Relaxed structures from a DFT study of N on O's site in amorphous In-Ga-Zn oxide (In:Ga:Zn = 10:1:1)

They can include metastable forms and reference structures, such as a clean host or a free molecule. Learned potentials proposed many of the starting structures, and made any amorphous part.

A periodic cell (Ga6In60NO104Zn6, charge +1), relaxed in r2SCAN:
177
Lattice="13.3122 0 0 0 13.3122 0 0 0 13.3122" pbc="T T T"
O 5.079 6.349 0.06
In 2.219 2.753 0.411
In 11.788 8.804 0.364
Zn 7.061 6.002 0.489
O 2.903 0.708 0.617
In 9.984 3.64 0.794
O 9.86 8.113 0.825
In 7.563 12.623 0.78
O 6.414 4.133 0.885
O 9.052 5.536 0.86
O 1.152 11.637 0.887
In 7.908 8.855 0.986
O 5.732 9.244 0.978
O 6.228 0.95 1.101
O 10.992 1.717 1.102
O 3.638 4.136 1.088
O 3.187 8.14 1.14
Zn 12.937 1.945 1.206
In 2.669 6.089 1.155
In 12.342 12.165 1.218
Zn 5.13 11.071 1.259
Ga 7.293 2.521 1.358
In 2.021 9.834 1.424
O 11.805 4.646 1.557
O 8.166 10.765 1.566
O 12.424 7.408 1.766
O 11.966 10.272 1.857
In 10.625 6.444 2.002
O 0.162 0.336 2.155
O 7.067 7.259 2.245
O 3.476 11.159 2.183
O 1.243 2.836 2.3
O 8.837 2.909 2.486
In 4.992 7.954 2.464
In 2.216 12.953 2.528
In 5.272 4.348 2.727
O 8.146 13.302 2.746
O 1.443 5.895 2.887
In 9.961 1.149 2.962
O 4.156 6.159 2.98
O 6.348 2.565 3.104
O 5.924 11.75 3.101
O 11.062 12.649 3.062
In 13.124 4.135 3.212
O 1.391 9.123 3.326
In 5.915 0.556 3.507
In 0.099 7.529 3.539
O 3.818 0.613 3.614
In 8.014 11.319 3.565
Ga 7.815 6.492 3.727
O 9.631 6.357 3.791
In 11.328 10.532 3.819
O 11.802 2.408 3.903
In 2.517 2.385 4.141
O 9.403 9.787 4.139
In 12.699 0.387 4.229
O 3.911 3.884 4.22
O 6.881 4.977 4.208
Ga 2.766 5.369 4.174
In 4.302 10.947 4.208
O 4.827 8.945 4.266
O 12.439 5.823 4.413
O 1.391 0.704 4.483
O 2.334 11.565 4.529
In 7.79 2.939 4.671
O 1.284 4.028 4.8
O 12.279 8.893 4.834
O 12.774 11.637 4.939
O 9.346 1.341 4.987
In 0.972 10.091 5.204
O 7.402 7.397 5.297
O 6.549 1.162 5.478
In 10.632 5.62 5.492
O 7.672 11.536 5.561
O 2.678 6.308 5.742
O 9.395 3.954 5.811
In 2.811 13.158 5.827
In 8.771 8.83 5.857
In 11.05 2.435 5.971
In 4.169 7.989 5.993
O 3.22 1.834 6.231
In 0.529 5.375 6.206
O 4.641 11.795 6.159
O 12.261 0.753 6.29
In 6.741 5.657 6.374
O 2.581 9.308 6.448
In 8.703 13.245 6.415
O 6.879 3.553 6.641
O 11.919 4.347 6.698
O 10.152 7.355 6.652
In 5.228 2.253 6.808
O 0.283 7.34 6.774
In 11.945 8.543 7
O 10.286 11.85 6.992
In 12.383 12.058 7.049
O 5.044 6.47 7.066
O 0.089 10.141 7.209
In 6.5 10.879 7.217
Zn 3.427 5.412 7.544
O 5.106 9.281 7.544
Zn 2.239 2.863 7.622
O 9.777 1.627 7.656
O 8.141 9.553 7.658
O 2.142 12.411 7.679
In 3.566 10.854 7.785
In 8.652 3.421 7.903
O 1.184 4.439 7.923
O 4.093 3.683 7.996
O 8.011 5.545 8.08
In 1.515 8.371 8.095
O 7.608 12.546 8.075
In 9.577 10.77 8.646
O 5.373 1.411 8.734
In 9.758 6.494 8.696
O 11.152 9.411 8.747
O 2.85 6.78 8.799
In 12.444 4.503 8.854
O 11.813 6.6 8.892
O 12.666 12.837 9.033
O 5.223 11.67 9.116
In 11.109 1.048 9.205
O 10.24 4.349 9.155
Ga 6.269 13.229 9.159
O 2.276 1.899 9.317
O 2.947 9.59 9.296
O 12.596 2.483 9.44
In 4.542 8.029 9.382
In 1.478 13.241 9.469
O 6.413 7.203 9.697
O 7.77 3.188 9.822
In 4.198 2.732 9.992
In 6.864 5.193 9.958
O 0.666 8.027 10.041
O 10.249 12.415 10.06
O 9.512 7.695 10.401
In 11.852 8.134 10.389
O 8.314 10.541 10.39
O 4.973 4.687 10.576
O 0.301 4.796 10.668
In 1.804 6.264 10.729
In 7.562 8.625 10.661
O 1.149 11.458 10.733
O 7.165 0.087 10.775
O 9.965 1.859 10.81
Ga 9.601 3.742 10.824
In 0.879 2.684 10.871
In 12.295 11.741 10.904
Ga 8.604 12.249 10.978
O 5.548 9.313 11.067
In 1.853 9.476 11.131
In 4.799 11.228 11.199
O 3.23 7.699 11.273
O 3.717 13.006 11.326
O 0.883 0.657 11.381
Zn 7.391 2.002 11.355
O 8.407 5.133 11.382
O 2.883 3.246 11.748
O 5.476 2.306 11.826
N 12.177 9.784 11.8
O 10.813 4.172 12.221
In 9.562 6.61 12.317
O 11.667 6.929 12.277
O 0.223 9.451 12.506
O 3.236 10.342 12.532
In 1.961 12.533 12.466
In 10.324 0.934 12.6
In 4.82 4.306 12.614
O 7.631 7.681 12.592
O 11.909 12.872 12.649
In 12.735 5.062 12.737
In 4.588 8.306 12.71
O 9.053 12.596 12.715
In 4.801 0.65 12.885
O 1.383 5.922 12.865
O 0.23 3.014 12.991
O 5.784 11.993 13.009
O 8.443 2.248 13.115

A periodic cell (Ga6In60NO104Zn6, charge +1), relaxed in HSE06:
177
Lattice="13.3122 0 0 0 13.3122 0 0 0 13.3122" pbc="T T T"
O 5.093 6.348 0.024
In 2.216 2.772 0.41
In 11.765 8.819 0.354
Zn 7.058 6.001 0.488
O 2.89 0.735 0.612
In 9.991 3.637 0.787
O 9.064 5.536 0.837
O 9.851 8.124 0.834
In 7.571 12.624 0.775
O 6.402 4.13 0.882
O 1.168 11.627 0.872
In 7.9 8.844 1
O 5.72 9.216 0.996
O 6.236 0.944 1.1
O 10.995 1.712 1.093
O 3.622 4.16 1.066
Zn 12.937 1.956 1.214
In 2.646 6.092 1.151
O 3.184 8.126 1.164
In 12.363 12.175 1.223
Ga 7.302 2.521 1.348
Zn 5.175 11.056 1.302
In 2.066 9.848 1.435
O 11.803 4.651 1.561
O 8.091 10.753 1.591
O 12.393 7.438 1.769
O 11.919 10.299 1.832
In 10.62 6.443 1.981
O 0.19 0.329 2.156
O 3.489 11.181 2.194
O 1.221 2.852 2.296
O 7.07 7.246 2.256
O 8.849 2.902 2.464
In 4.993 7.939 2.479
In 2.228 12.968 2.517
In 5.266 4.336 2.721
O 8.178 13.3 2.711
O 1.446 5.924 2.887
In 9.963 1.158 2.968
O 4.167 6.147 2.969
O 6.363 2.574 3.081
O 5.916 11.788 3.135
O 11.086 12.675 3.063
In 13.116 4.147 3.214
O 1.358 9.155 3.312
In 5.875 0.587 3.497
In 0.093 7.542 3.517
O 3.789 0.651 3.575
In 8.018 11.36 3.573
Ga 7.825 6.454 3.722
O 9.641 6.329 3.772
In 11.342 10.536 3.805
O 11.798 2.402 3.908
In 12.704 0.385 4.224
In 2.493 2.388 4.153
O 3.882 3.88 4.18
O 6.88 4.958 4.223
Ga 2.765 5.378 4.166
O 9.416 9.844 4.18
In 4.303 10.958 4.222
O 4.8 8.951 4.264
O 12.449 5.835 4.414
O 1.383 0.71 4.509
O 2.346 11.579 4.545
In 7.761 2.923 4.695
O 1.276 4.045 4.784
O 12.287 8.895 4.823
O 12.771 11.633 4.93
O 9.316 1.334 4.997
In 0.981 10.106 5.201
O 7.445 7.366 5.292
O 6.465 1.232 5.44
In 10.638 5.599 5.478
O 7.664 11.628 5.544
O 2.677 6.314 5.732
O 9.392 3.944 5.811
In 8.811 8.785 5.84
In 2.794 13.162 5.849
In 11.039 2.43 5.963
In 4.169 8.009 6.005
O 3.218 1.829 6.233
In 0.528 5.379 6.198
O 4.634 11.792 6.168
O 12.228 0.736 6.27
In 6.764 5.652 6.382
O 2.577 9.308 6.461
In 8.762 13.23 6.454
O 10.184 7.331 6.644
O 6.887 3.555 6.677
O 11.917 4.336 6.679
In 5.216 2.267 6.829
O 0.279 7.327 6.814
O 5.059 6.472 7.011
In 11.965 8.547 6.97
O 10.294 11.842 7.035
In 12.375 12.059 7.041
O 0.078 10.157 7.183
In 6.514 10.898 7.176
Zn 3.45 5.428 7.536
O 5.118 9.303 7.546
Zn 2.237 2.86 7.641
O 8.16 9.588 7.584
O 9.794 1.624 7.666
O 2.168 12.415 7.705
In 3.585 10.859 7.809
In 8.663 3.417 7.913
O 1.165 4.434 7.902
O 4.079 3.686 8.004
O 8.026 5.55 8.09
In 1.533 8.356 8.098
O 7.566 12.562 8.05
O 5.369 1.419 8.747
In 9.78 6.473 8.706
O 11.15 9.359 8.717
In 9.595 10.721 8.654
In 12.457 4.487 8.843
O 2.87 6.788 8.803
O 11.813 6.559 8.939
O 12.66 12.828 9.031
O 10.252 4.325 9.145
In 11.127 1.049 9.214
O 5.198 11.676 9.161
Ga 6.248 13.222 9.164
O 2.281 1.888 9.331
O 2.943 9.586 9.298
O 12.614 2.479 9.435
In 4.535 8.044 9.412
In 1.455 13.242 9.471
O 6.398 7.203 9.705
O 7.807 3.19 9.839
In 4.199 2.732 10.001
In 6.893 5.201 9.966
O 0.671 8.036 10.033
O 10.257 12.382 10.059
O 9.498 7.694 10.383
In 11.857 8.12 10.383
O 8.311 10.523 10.367
O 5.029 4.648 10.582
O 0.32 4.794 10.66
In 1.784 6.283 10.737
In 7.55 8.616 10.671
O 7.18 0.077 10.757
O 10.009 1.841 10.82
Ga 9.619 3.727 10.82
O 1.139 11.469 10.752
In 0.89 2.689 10.871
In 12.282 11.727 10.914
Ga 8.608 12.233 10.961
O 5.543 9.305 11.088
In 1.845 9.486 11.13
In 4.793 11.215 11.236
O 3.217 7.693 11.275
O 0.875 0.667 11.372
Zn 7.371 1.992 11.352
O 8.445 5.147 11.358
O 3.708 12.974 11.385
O 2.887 3.256 11.745
O 5.457 2.282 11.841
N 12.172 9.764 11.78
O 10.827 4.146 12.223
In 9.558 6.625 12.308
O 11.65 6.922 12.278
O 0.186 9.447 12.466
O 3.239 10.281 12.54
In 1.934 12.565 12.469
In 10.32 0.918 12.608
In 4.821 4.305 12.611
O 7.652 7.697 12.595
In 12.73 5.054 12.717
In 4.56 8.303 12.722
O 9.04 12.59 12.701
O 11.899 12.85 12.657
In 4.793 0.64 12.91
O 1.361 5.932 12.868
O 0.245 3.02 12.985
O 5.783 11.99 13.032
O 8.446 2.249 13.104

A periodic cell (Ga6In60NO104Zn6, net moment 1 μB), relaxed in r2SCAN:
177
Lattice="13.3122 0 0 0 13.3122 0 0 0 13.3122" pbc="T T T"
In 12.044 8.811 0.254
In 2.219 2.806 0.404
Zn 7.103 6.006 0.466
O 2.907 0.751 0.61
O 9.976 8.166 0.73
In 9.985 3.671 0.813
O 9.071 5.576 0.843
In 7.525 12.589 0.789
O 6.431 4.127 0.887
O 1.166 11.709 0.902
In 8.002 8.87 0.968
O 5.815 9.261 0.986
O 6.223 0.952 1.083
O 10.98 1.739 1.11
O 3.655 4.177 1.074
Zn 4.998 11.021 1.139
Zn 12.931 1.951 1.199
In 2.683 6.137 1.162
O 3.329 8.123 1.201
In 12.348 12.179 1.221
Ga 7.291 2.512 1.353
In 1.93 9.746 1.404
O 11.811 4.663 1.557
O 8.247 10.778 1.567
O 12.457 7.412 1.774
O 12.021 10.271 1.841
In 10.645 6.518 1.957
O 0.136 0.365 2.181
O 7.127 7.277 2.237
O 3.427 11.089 2.18
O 1.246 2.85 2.292
O 8.829 2.913 2.486
In 5.059 7.974 2.501
In 2.2 12.925 2.511
In 5.282 4.348 2.716
O 8.129 13.305 2.746
O 1.474 5.887 2.889
In 9.952 1.143 2.953
O 4.211 6.162 3.021
O 6.34 2.551 3.104
O 5.909 11.745 3.06
O 11.05 12.646 3.062
In 13.131 4.143 3.213
O 1.441 9.091 3.391
In 5.904 0.541 3.493
In 0.127 7.522 3.539
O 3.803 0.589 3.599
In 7.996 11.308 3.554
Ga 7.848 6.477 3.712
O 9.663 6.339 3.753
In 11.332 10.518 3.78
O 11.799 2.42 3.913
In 2.507 2.371 4.13
O 9.404 9.784 4.138
In 12.689 0.386 4.237
O 3.916 3.86 4.207
O 6.904 4.968 4.192
Ga 2.794 5.361 4.174
In 4.293 10.938 4.176
O 4.854 8.948 4.315
O 12.475 5.83 4.434
O 1.382 0.696 4.501
O 2.328 11.559 4.541
In 7.791 2.936 4.657
O 1.29 4.02 4.803
O 12.277 8.886 4.82
O 12.758 11.627 4.941
O 9.341 1.345 4.977
In 0.97 10.087 5.223
O 7.419 7.378 5.28
O 6.55 1.143 5.477
In 10.644 5.604 5.463
O 7.645 11.526 5.544
O 2.653 6.307 5.736
O 9.392 3.955 5.806
In 2.806 13.14 5.836
In 8.765 8.827 5.852
In 11.043 2.438 5.973
In 4.126 7.991 6.019
O 3.223 1.817 6.224
In 0.549 5.398 6.205
O 4.621 11.762 6.16
O 12.249 0.752 6.297
In 6.725 5.656 6.354
In 8.656 13.255 6.388
O 2.553 9.309 6.507
O 6.872 3.548 6.622
O 10.141 7.329 6.616
O 11.925 4.347 6.692
In 5.219 2.26 6.794
O 0.299 7.355 6.832
In 11.937 8.531 6.944
O 5.016 6.444 7.037
O 10.251 11.877 6.974
In 12.348 12.054 7.046
O 0.07 10.151 7.224
In 6.462 10.87 7.196
O 9.757 1.636 7.647
Zn 2.233 2.85 7.61
Zn 3.395 5.427 7.589
O 5.071 9.266 7.588
O 8.103 9.554 7.639
O 2.139 12.404 7.705
In 3.545 10.834 7.821
In 8.638 3.426 7.901
O 1.195 4.439 7.914
O 4.075 3.684 7.987
O 7.992 5.543 8.064
O 7.581 12.54 8.05
In 1.467 8.436 8.19
O 11.075 9.382 8.637
In 9.542 10.789 8.618
O 5.369 1.421 8.719
In 9.754 6.482 8.651
In 12.447 4.51 8.842
O 2.813 6.813 8.83
O 11.809 6.598 8.87
O 12.648 12.826 9.037
O 10.235 4.352 9.148
O 5.208 11.681 9.105
Ga 6.257 13.234 9.14
In 11.091 1.062 9.197
O 2.265 1.881 9.303
O 12.587 2.487 9.425
In 4.504 8.054 9.446
O 2.903 9.636 9.4
In 1.46 13.21 9.489
O 6.39 7.208 9.683
O 7.763 3.21 9.824
In 4.188 2.732 9.981
In 6.866 5.214 9.965
O 10.205 12.456 10.026
O 0.621 8.081 10.149
O 9.494 7.682 10.347
In 11.779 8.157 10.328
O 8.302 10.557 10.366
O 4.972 4.681 10.557
In 7.561 8.631 10.63
O 0.305 4.795 10.654
O 7.149 0.103 10.752
O 9.952 1.875 10.806
Ga 9.601 3.762 10.828
In 1.786 6.286 10.777
In 0.882 2.683 10.852
O 1.041 11.396 10.869
In 12.212 11.77 10.916
Ga 8.582 12.263 10.969
O 5.566 9.319 11.055
In 4.774 11.232 11.168
Zn 7.391 2.01 11.346
O 3.248 7.684 11.324
In 1.815 9.449 11.341
O 3.678 13.023 11.301
O 0.851 0.652 11.357
O 8.422 5.163 11.385
O 2.884 3.226 11.73
N 11.725 9.848 11.668
O 5.478 2.313 11.815
O 10.818 4.155 12.228
O 11.717 6.909 12.216
In 9.599 6.663 12.299
O 3.362 10.372 12.548
In 1.944 12.576 12.485
In 10.286 0.964 12.612
In 4.841 4.318 12.602
O 7.679 7.725 12.569
In 12.737 5.045 12.73
In 4.647 8.315 12.734
O 9.009 12.627 12.705
O 11.877 12.908 12.663
In 4.789 0.661 12.865
O 1.429 5.796 12.877
O 0.226 2.994 12.976
O 5.77 12.009 12.982
O 8.443 2.274 13.108
O 0.8 9.01 13.136
O 5.182 6.341 13.305

A periodic cell (Ga6In60NO104Zn6, net moment 1 μB), relaxed in HSE06:
177
Lattice="13.3122 0 0 0 13.3122 0 0 0 13.3122" pbc="T T T"
In 12.04 8.821 0.258
In 2.217 2.824 0.399
Zn 7.105 6.004 0.474
O 2.896 0.78 0.6
O 9.97 8.17 0.741
In 9.991 3.665 0.807
O 9.082 5.572 0.82
In 7.534 12.594 0.781
O 6.416 4.123 0.887
O 1.183 11.723 0.892
O 3.636 4.208 1.047
In 7.997 8.86 0.983
O 5.804 9.229 1.003
O 6.23 0.947 1.079
O 10.983 1.731 1.103
Zn 12.932 1.965 1.214
In 2.644 6.138 1.157
O 3.32 8.099 1.212
Zn 5.04 11.007 1.188
In 12.366 12.195 1.23
Ga 7.296 2.511 1.344
In 1.951 9.752 1.391
O 11.807 4.665 1.563
O 8.179 10.766 1.587
O 12.427 7.433 1.785
O 11.981 10.3 1.822
In 10.637 6.512 1.942
O 0.162 0.362 2.192
O 7.129 7.263 2.249
O 3.428 11.091 2.185
O 1.223 2.87 2.284
O 8.838 2.905 2.466
In 5.052 7.954 2.507
In 2.21 12.929 2.492
In 5.274 4.336 2.712
O 8.151 13.305 2.713
O 1.472 5.915 2.892
In 9.95 1.151 2.96
O 4.223 6.148 3.018
O 6.35 2.557 3.081
O 5.892 11.778 3.089
O 11.069 12.672 3.066
In 13.121 4.156 3.218
O 1.402 9.121 3.374
In 5.862 0.569 3.485
In 0.117 7.536 3.527
O 3.767 0.621 3.553
In 7.995 11.348 3.56
O 9.669 6.315 3.741
Ga 7.853 6.44 3.709
In 11.342 10.524 3.771
O 11.793 2.414 3.918
In 2.478 2.371 4.138
In 12.691 0.385 4.237
O 3.882 3.851 4.163
O 6.9 4.948 4.209
Ga 2.792 5.368 4.165
O 9.413 9.839 4.176
In 4.284 10.941 4.184
O 4.827 8.948 4.306
O 12.48 5.842 4.439
O 1.368 0.71 4.547
O 2.335 11.576 4.551
In 7.757 2.917 4.681
O 1.28 4.036 4.788
O 12.276 8.889 4.816
O 12.753 11.624 4.935
O 9.309 1.337 4.988
In 0.979 10.103 5.217
O 7.456 7.348 5.279
O 6.465 1.212 5.438
In 10.646 5.585 5.455
O 7.635 11.621 5.525
O 2.654 6.308 5.729
O 9.388 3.945 5.805
In 8.805 8.781 5.833
In 2.793 13.144 5.855
In 11.031 2.434 5.964
In 4.132 8.007 6.028
O 3.226 1.812 6.227
In 0.55 5.401 6.198
O 4.612 11.757 6.163
O 12.209 0.734 6.282
In 6.746 5.65 6.365
In 8.719 13.238 6.428
O 2.555 9.309 6.513
O 10.172 7.308 6.615
O 6.878 3.55 6.659
O 11.921 4.336 6.675
In 5.209 2.27 6.815
O 0.298 7.343 6.869
In 11.959 8.533 6.925
O 5.032 6.449 6.99
O 10.261 11.864 7.018
In 12.342 12.051 7.038
O 0.067 10.163 7.197
In 6.478 10.891 7.154
Zn 2.232 2.847 7.626
Zn 3.418 5.442 7.577
O 5.088 9.288 7.584
O 8.126 9.59 7.563
O 9.77 1.632 7.658
O 2.166 12.405 7.727
In 3.566 10.835 7.838
In 8.647 3.422 7.911
O 1.174 4.431 7.893
O 4.064 3.688 7.995
O 7.54 12.558 8.026
O 8.009 5.546 8.074
In 1.488 8.424 8.19
O 11.091 9.344 8.621
In 9.564 10.736 8.627
O 5.364 1.43 8.733
In 9.773 6.46 8.666
In 12.459 4.492 8.829
O 2.83 6.817 8.833
O 11.809 6.56 8.909
O 12.646 12.816 9.033
O 10.248 4.328 9.137
O 5.184 11.687 9.147
Ga 6.236 13.229 9.146
In 11.106 1.06 9.205
O 2.269 1.871 9.315
O 12.601 2.482 9.421
O 2.901 9.624 9.395
In 4.502 8.064 9.469
In 1.44 13.212 9.482
O 6.382 7.209 9.689
O 7.8 3.214 9.844
In 4.189 2.737 9.989
In 6.896 5.224 9.974
O 10.218 12.431 10.024
O 0.627 8.089 10.146
O 9.487 7.69 10.329
In 11.788 8.138 10.325
O 8.303 10.544 10.342
O 5.028 4.648 10.565
O 0.319 4.792 10.643
In 7.552 8.626 10.64
O 7.164 0.096 10.735
O 9.994 1.859 10.815
In 0.891 2.687 10.849
Ga 9.621 3.747 10.823
In 1.769 6.299 10.78
O 1.037 11.402 10.883
In 12.21 11.762 10.925
Ga 8.589 12.252 10.949
O 5.564 9.31 11.068
In 4.773 11.218 11.204
O 0.84 0.658 11.339
Zn 7.371 2.003 11.345
O 3.238 7.672 11.325
In 1.81 9.453 11.346
O 8.47 5.184 11.353
O 3.672 12.99 11.358
O 2.882 3.242 11.721
N 11.732 9.829 11.653
O 5.458 2.294 11.829
O 10.832 4.125 12.232
O 11.703 6.903 12.218
In 9.597 6.686 12.293
O 3.376 10.305 12.549
In 1.917 12.611 12.482
In 10.284 0.95 12.619
In 4.845 4.324 12.6
O 7.705 7.748 12.57
In 12.729 5.033 12.707
In 4.625 8.311 12.742
O 9 12.623 12.69
O 11.867 12.884 12.671
In 4.782 0.652 12.887
O 1.396 5.817 12.875
O 0.24 2.996 12.969
O 5.767 12.004 13.007
O 8.445 2.274 13.098
O 0.793 9.037 13.146
O 5.209 6.344 13.265

A periodic cell (Ga6In60NO104Zn6, charge -1), relaxed in r2SCAN:
177
Lattice="13.3122 0 0 0 13.3122 0 0 0 13.3122" pbc="T T T"
In 12.062 8.85 0.18
In 2.245 2.796 0.41
Zn 7.147 5.972 0.47
O 2.937 0.741 0.616
O 9.981 8.151 0.747
In 10.007 3.652 0.824
O 9.101 5.557 0.836
In 7.503 12.532 0.829
O 6.454 4.099 0.9
Zn 4.827 10.923 0.914
O 1.202 11.692 0.91
In 8.02 8.862 0.965
O 5.835 9.248 0.974
O 6.237 0.927 1.095
O 11.003 1.716 1.125
O 3.677 4.172 1.079
Zn 12.954 1.924 1.193
In 2.696 6.13 1.164
O 3.372 8.101 1.204
In 12.372 12.159 1.217
Ga 7.315 2.482 1.364
In 1.93 9.711 1.453
O 11.835 4.649 1.572
O 8.281 10.753 1.604
O 12.481 7.436 1.742
In 10.681 6.52 1.934
O 12.094 10.252 1.862
O 0.158 0.346 2.189
O 7.146 7.261 2.239
O 3.452 11.063 2.187
O 1.274 2.829 2.301
O 8.852 2.895 2.502
In 5.088 7.968 2.506
In 2.221 12.907 2.516
In 5.309 4.337 2.722
O 8.162 13.293 2.755
O 1.495 5.871 2.891
In 9.976 1.122 2.963
O 4.24 6.151 3.033
O 6.361 2.536 3.114
O 5.957 11.759 3.119
O 11.079 12.627 3.08
In 13.152 4.116 3.22
O 1.488 9.044 3.429
In 5.92 0.53 3.508
In 0.132 7.505 3.519
O 3.814 0.58 3.599
In 8.022 11.301 3.584
O 9.696 6.311 3.735
Ga 7.882 6.466 3.71
In 11.364 10.499 3.784
O 11.827 2.4 3.934
In 2.528 2.352 4.136
O 3.938 3.844 4.21
O 6.936 4.957 4.197
Ga 2.819 5.349 4.175
O 9.44 9.775 4.164
In 4.336 10.936 4.163
In 12.709 0.359 4.251
O 4.88 8.938 4.322
O 12.501 5.812 4.435
O 1.4 0.678 4.515
O 2.357 11.535 4.54
In 7.815 2.919 4.666
O 1.313 4.004 4.808
O 12.311 8.865 4.823
O 9.369 1.326 4.991
O 12.784 11.602 4.967
In 0.997 10.065 5.239
O 7.461 7.368 5.282
O 6.567 1.142 5.486
In 10.664 5.581 5.451
O 7.691 11.505 5.577
O 2.678 6.289 5.74
O 9.418 3.934 5.812
In 2.821 13.118 5.845
In 8.794 8.825 5.877
In 11.074 2.416 5.995
In 4.148 7.981 6.022
O 3.244 1.797 6.229
In 0.573 5.382 6.209
O 4.633 11.751 6.168
O 12.277 0.726 6.314
In 6.764 5.649 6.36
In 8.7 13.241 6.41
O 2.573 9.29 6.526
O 6.897 3.54 6.632
O 10.166 7.3 6.606
O 11.944 4.337 6.7
In 5.239 2.255 6.796
O 0.331 7.334 6.841
In 11.963 8.499 6.945
O 5.046 6.431 7.026
O 10.276 11.867 7.002
In 12.371 12.026 7.077
O 0.098 10.122 7.243
In 6.48 10.868 7.214
Zn 2.249 2.828 7.618
Zn 3.424 5.419 7.587
O 5.088 9.257 7.594
O 9.792 1.626 7.667
O 8.113 9.541 7.658
O 2.137 12.388 7.712
In 3.555 10.823 7.825
In 8.667 3.414 7.914
O 1.209 4.417 7.919
O 4.087 3.673 7.986
O 7.593 12.551 8.049
O 8.028 5.53 8.069
In 1.484 8.425 8.212
In 9.794 6.475 8.649
O 11.058 9.353 8.595
O 5.386 1.42 8.722
In 9.555 10.779 8.65
O 2.84 6.8 8.83
In 12.465 4.502 8.854
O 11.84 6.606 8.9
O 5.225 11.688 9.085
O 12.647 12.764 9.084
Ga 6.283 13.24 9.147
In 11.108 1.015 9.237
O 10.263 4.343 9.165
O 2.282 1.854 9.305
O 12.596 2.466 9.431
In 4.522 8.041 9.448
O 2.936 9.638 9.428
In 1.445 13.179 9.513
O 6.402 7.186 9.686
O 7.786 3.202 9.831
In 4.207 2.721 9.984
In 6.907 5.205 9.982
O 10.184 12.446 10.035
O 0.659 8.063 10.162
O 9.469 7.654 10.326
O 8.217 10.582 10.328
In 11.789 8.209 10.356
O 5.007 4.662 10.558
In 7.58 8.627 10.613
O 0.331 4.775 10.657
O 7.157 0.103 10.763
O 9.945 1.847 10.819
Ga 9.636 3.744 10.848
In 1.799 6.28 10.787
In 0.905 2.677 10.851
O 1.091 11.395 10.899
O 5.58 9.299 11.041
In 12.185 11.609 10.968
Ga 8.583 12.242 10.998
In 4.791 11.215 11.126
O 3.272 7.669 11.334
O 3.7 13.005 11.309
O 0.885 0.669 11.377
Zn 7.429 1.997 11.357
O 8.458 5.142 11.412
In 1.828 9.44 11.379
O 2.915 3.216 11.733
N 11.517 9.802 11.677
O 5.508 2.3 11.821
O 10.867 4.062 12.242
O 11.72 6.848 12.227
In 9.61 6.694 12.294
In 1.954 12.591 12.497
In 10.302 0.932 12.626
In 4.868 4.291 12.604
O 7.683 7.725 12.561
O 3.446 10.354 12.582
In 12.75 5.025 12.737
In 4.704 8.257 12.721
O 8.99 12.624 12.734
O 11.907 12.893 12.663
In 4.822 0.641 12.859
O 1.454 5.763 12.88
O 0.257 2.982 12.99
O 5.797 11.989 12.951
O 8.465 2.264 13.126
O 0.872 8.956 13.178
O 5.234 6.301 13.296
